Relaxed surfaces of La2Pd3Si (R-3m)

Miller indices refer to the conventional cell with roughly a = 5.9 Å, c = 11.9 Å. A slab's termination, or an adsorbate's site, needn't be the most stable one. Unless it was free, the lattice is the bulk crystal's, which may come from another functional.

A (10-14) slab (20 La, 30 Pd and 10 Si atoms), relaxed in r2SCAN with the first 16 atoms held:
60
Lattice="7.7951 0 0 0 11.3988 0 0 0 28.8664" pbc="T T F"
Si 7.256 0 13.111
Pd 3.358 2.85 13.111
Si 7.256 5.699 13.111
Pd 3.358 8.549 13.111
La 4.183 0 14.41
Pd 1.275 1.425 14.433
Pd 1.275 4.275 14.433
La 4.183 5.699 14.41
Pd 1.275 7.124 14.433
Pd 1.275 9.974 14.433
La 6.162 2.85 14.456
La 6.162 8.549 14.456
Pd 6.986 0 15.756
Si 3.089 2.85 15.756
Pd 6.986 5.699 15.756
Si 3.089 8.549 15.756
La 0.348 8.304 7.563
La 0.277 3.151 7.868
Si 0.495 0.071 8.194
La 5.069 11.237 8.893
La 4.911 5.752 8.962
Pd 2.267 1.474 9.204
Pd 2.134 9.948 9.231
Pd 2.233 4.289 9.319
Pd 2.125 7.096 9.341
Pd 5.881 8.442 9.299
Pd 7.568 5.556 10.159
Pd 7.581 0.085 10.523
Si 3.774 2.829 10.638
Si 3.696 8.563 10.644
La 0.28 8.526 11.365
La 0.325 2.873 11.535
Pd 5.44 4.276 11.683
La 2.504 0.005 11.813
Pd 5.425 1.408 11.76
Pd 5.425 7.06 11.792
Pd 5.427 9.997 11.778
La 2.452 5.701 11.894
La 0.098 8.553 16.967
Pd 4.917 1.451 17.083
La 0.035 2.855 17.061
Pd 4.921 4.26 17.113
Pd 4.92 9.911 17.069
Pd 4.897 7.12 17.19
La 2.206 5.724 17.3
La 2.267 11.381 17.498
Si 6.641 0.011 18.216
Si 6.564 5.683 18.242
Pd 2.757 2.957 18.344
Pd 2.779 8.416 18.669
Pd 0.329 7.137 19.542
Pd 0.423 9.944 19.52
Pd 0.415 1.388 19.636
Pd 4.455 11.29 19.566
Pd 0.282 4.319 19.657
La 5.441 8.613 19.903
La 5.271 2.669 19.974
Si 2.046 2.904 20.671
La 2.325 5.979 20.933
La 2.196 11.126 21.306

A (10-14) slab (10 La, 15 Pd and 5 Si atoms), relaxed in r2SCAN with the first 12 atoms held:
30
Lattice="5.6994 0 0 0 7.7951 0 0 0 27.5669" pbc="T T F"
La 2.85 0.555 11.765
La 0 2.533 11.811
Pd 1.425 5.442 11.788
Pd 4.275 5.442 11.788
Pd 2.85 3.358 13.111
Si 0 7.256 13.111
Pd 1.425 1.275 14.433
Pd 4.275 1.275 14.433
La 0 4.183 14.41
La 2.85 6.162 14.456
Si 2.85 3.089 15.756
Pd 0 6.986 15.756
La 2.85 7.434 7.841
Si 0 0.462 8.281
Pd 2.85 4.513 8.348
La 0 4.952 8.847
Pd 1.465 2.101 9.304
Pd 4.235 2.101 9.304
Si 2.85 3.794 10.645
Pd 0 7.556 10.577
La 2.85 0.122 16.986
La 0 2.145 17.125
Pd 1.433 4.908 17.185
Pd 4.267 4.908 17.185
Si 0 6.593 18.312
Pd 2.85 2.926 18.636
Pd 1.406 0.605 19.423
Pd 4.293 0.605 19.423
La 2.85 5.778 19.802
La 0 3.273 20.003

A (20-25) slab (24 La, 36 Pd and 12 Si atoms), relaxed in r2SCAN with the first 30 atoms held:
72
Lattice="11.3988 0 0 -2.8497 11.7254 0 0 0 26.1916" pbc="T T F"
La 0 3.369 11.137
La 5.699 3.369 11.137
Si 0 8.263 11.337
Si 5.699 8.263 11.337
La 2.85 1.431 11.538
La 8.549 1.431 11.538
Pd 2.85 4.465 12.217
Pd 8.549 4.465 12.217
Pd -1.425 10.328 12.217
Pd 1.425 10.328 12.217
Pd 4.275 10.328 12.217
Pd 7.124 10.328 12.217
La 2.85 7.5 12.895
La 8.549 7.5 12.895
Si 0 0.668 13.096
Si 5.699 0.668 13.096
La 0 5.562 13.296
La 5.699 5.562 13.296
Pd 1.425 2.734 13.975
Pd 4.275 2.734 13.975
Pd 7.124 2.734 13.975
Pd 9.974 2.734 13.975
Pd 0 8.597 13.975
Pd 5.699 8.597 13.975
La 0 11.631 14.654
La 5.699 11.631 14.654
Si 2.85 4.8 14.854
Si 8.549 4.8 14.854
La 2.85 9.694 15.055
La 8.549 9.694 15.055
La 0 5.35 8.118
La 5.703 5.429 8.129
Si -0.008 0.639 8.216
La 0.074 11.396 8.623
La 5.62 11.396 8.608
Pd 1.453 2.533 8.708
Pd 9.941 2.547 8.713
Pd 4.274 2.419 8.891
Pd 7.123 2.443 8.897
Pd 0.008 8.392 8.929
Pd 5.687 8.398 8.929
La 8.551 9.088 9.41
La 2.845 9.003 9.621
Si 2.857 4.332 9.706
Si 8.546 4.358 9.716
Pd 5.703 0.309 10.308
Pd -1.429 6.298 10.43
Pd 1.429 6.271 10.441
Pd 4.267 6.261 10.429
Pd 7.136 6.296 10.419
Pd -0.002 0.302 10.569
Pd 5.702 1.035 15.623
Pd -1.417 6.801 15.763
Pd 1.421 6.791 15.751
Pd 4.279 6.764 15.762
Pd 7.113 6.766 15.772
Pd -0.003 1.027 15.883
Si -0.008 8.73 16.485
Si 5.702 8.705 16.476
La 0.004 4.059 16.571
La 5.697 3.974 16.781
Pd 2.842 4.671 17.262
Pd 8.562 4.664 17.263
Pd -1.424 10.643 17.301
Pd 7.126 10.619 17.294
Pd 1.397 10.529 17.484
Pd 4.307 10.515 17.479
La 2.776 1.666 17.568
La 8.628 1.666 17.583
Si 5.708 0.698 17.975
La 8.546 7.633 18.063
La 2.85 7.712 18.074

A (11-26) slab (28 La, 42 Pd and 14 Si atoms), relaxed in r2SCAN:
84
Lattice="9.8717 0 0 -3.2906 14.1331 0 0 0 27.433" pbc="T T F"
La 4.099 6.547 7.578
La 3.113 12.221 8.16
Pd 7.504 2.88 8.309
La 0.102 4.656 8.282
La -2.885 12.596 8.562
Si 6.739 5.149 8.994
Pd 3.646 8.99 8.967
Si 0.139 12.286 9.023
Pd 0.006 1.538 9.058
Pd 2.773 4.701 9.273
La 4.792 2.474 9.448
Pd 6.058 7.483 9.432
La -1.155 9.182 9.369
Pd 1.22 7.3 9.533
Pd 7.456 0.287 9.613
Pd 2.498 0.373 9.643
Si 5.711 10.004 9.634
Pd -1.439 6.255 10.4
Si 1.652 2.687 10.479
Pd 1.83 13.311 10.553
La 1.803 10.073 10.809
Pd 4.317 11.723 10.771
La 8.188 3.014 11.01
Pd -0.813 12.048 11.229
Pd 0.848 5.034 11.307
Pd 5.867 5.09 11.302
La 3.459 6.896 11.298
La 6.482 13.95 11.525
Pd 6.668 10.839 11.886
Pd 3.354 3.851 12.012
Si 0.128 7.531 11.983
Si 6.475 0.536 12.141
La 6.651 7.952 12.296
La 3.211 0.658 12.431
Pd -0.778 9.775 12.818
Pd 0.853 2.684 12.877
Pd 5.766 2.804 12.917
Pd 4.092 9.75 12.925
La 1.547 11.864 13.35
La 8.279 5.02 13.481
Pd 8.226 1.578 13.717
Si 5.005 5.247 13.718
Pd 1.645 8.644 13.717
Si -1.714 12.041 13.715
La 4.883 12.268 13.952
La 1.743 5.425 14.083
Pd 0.815 0.351 14.516
Pd -0.801 7.539 14.508
Pd 5.728 0.471 14.556
Pd 4.069 7.514 14.615
La 3.37 2.497 15.002
La 6.511 9.336 15.137
Si 0.106 2.619 15.292
Si 3.163 9.758 15.45
Pd -0.063 13.438 15.421
Pd 6.494 6.449 15.547
La 6.68 3.339 15.908
La -0.168 10.393 16.135
Pd -2.576 12.199 16.131
Pd 2.443 12.255 16.126
Pd 4.103 5.241 16.204
La 8.265 0.142 16.423
La 1.488 7.215 16.625
Pd -1.027 5.566 16.662
Pd 1.461 3.978 16.88
Si 4.929 0.468 16.954
Pd 4.729 11.034 17.033
Pd 4.083 2.782 17.791
Pd 8.997 2.868 17.82
Si 7.451 7.285 17.799
Pd 2.071 9.989 17.9
La 1.789 0.682 17.985
Pd 7.104 9.806 18.001
La 4.445 8.107 18.064
Pd 0.518 12.588 18.16
Pd 6.575 1.618 18.375
Si 3.151 5.002 18.411
Si 6.423 12.14 18.439
Pd -0.356 8.299 18.466
La 6.175 4.692 18.871
Pd 8.949 0.275 19.124
La 3.189 12.633 19.151
La 0.177 5.068 19.273
La -0.809 10.741 19.855

A (01-15) slab (20 La, 30 Pd and 10 Si atoms), relaxed in r2SCAN with the first 18 atoms held:
60
Lattice="9.6565 0 0 -3.3639 10.8912 0 0 0 26.8146" pbc="T T F"
La 7.988 2.467 11.427
La 6.306 7.913 11.427
Pd 3.117 0.963 12.29
Pd 1.435 6.408 12.29
La 6.221 4.904 13.152
La 4.539 10.349 13.152
Pd 0.594 1.675 13.407
Si 5.422 1.675 13.407
Pd -0.247 4.398 13.407
Pd -1.088 7.12 13.407
Si 3.74 7.12 13.407
Pd -1.929 9.843 13.407
La 2.942 3.891 13.662
La 1.26 9.337 13.662
Pd 7.728 2.387 14.525
Pd 6.046 7.832 14.525
La 2.857 0.882 15.387
La 1.175 6.328 15.387
Pd 2.019 3.616 8.222
La 6.833 2.129 8.542
La 5.101 7.518 8.558
La 1.47 6.507 8.844
La 3.24 0.93 8.882
Si 4.235 4.281 9.101
Pd 0.226 1.565 9.176
Pd -0.637 4.275 9.164
Pd -1.51 6.989 9.225
Pd -2.325 9.712 9.234
Si 2.623 9.76 9.171
Pd 6.428 4.94 9.972
Pd 4.781 10.452 10.033
La -0.014 8.936 10.864
La 1.636 3.5 10.958
Pd 4.789 2.926 11.127
Pd 3.933 5.729 11.117
Pd 3.128 8.36 11.146
Pd 5.607 0.303 11.153
Si 0.89 0.273 11.289
Si -0.81 5.718 11.283
Si 0.316 3.077 15.531
Si -1.384 8.522 15.526
Pd 6.034 0.435 15.668
Pd 5.229 3.066 15.697
Pd 4.373 5.869 15.688
Pd 3.556 8.492 15.662
La 7.526 5.295 15.857
La 5.813 10.75 15.95
Pd 2.735 3.855 16.842
Pd 1.018 9.234 16.782
Pd 1.016 1.806 17.59
Pd -0.72 7.23 17.639
Si 3.175 9.927 17.644
Pd -1.533 9.975 17.58
Pd 0.143 4.52 17.651
Si 4.928 4.514 17.713
La 5.923 7.865 17.933
La 7.692 2.288 17.971
La 4.062 1.277 18.257
La 2.33 6.666 18.272
Pd 7.144 5.179 18.593
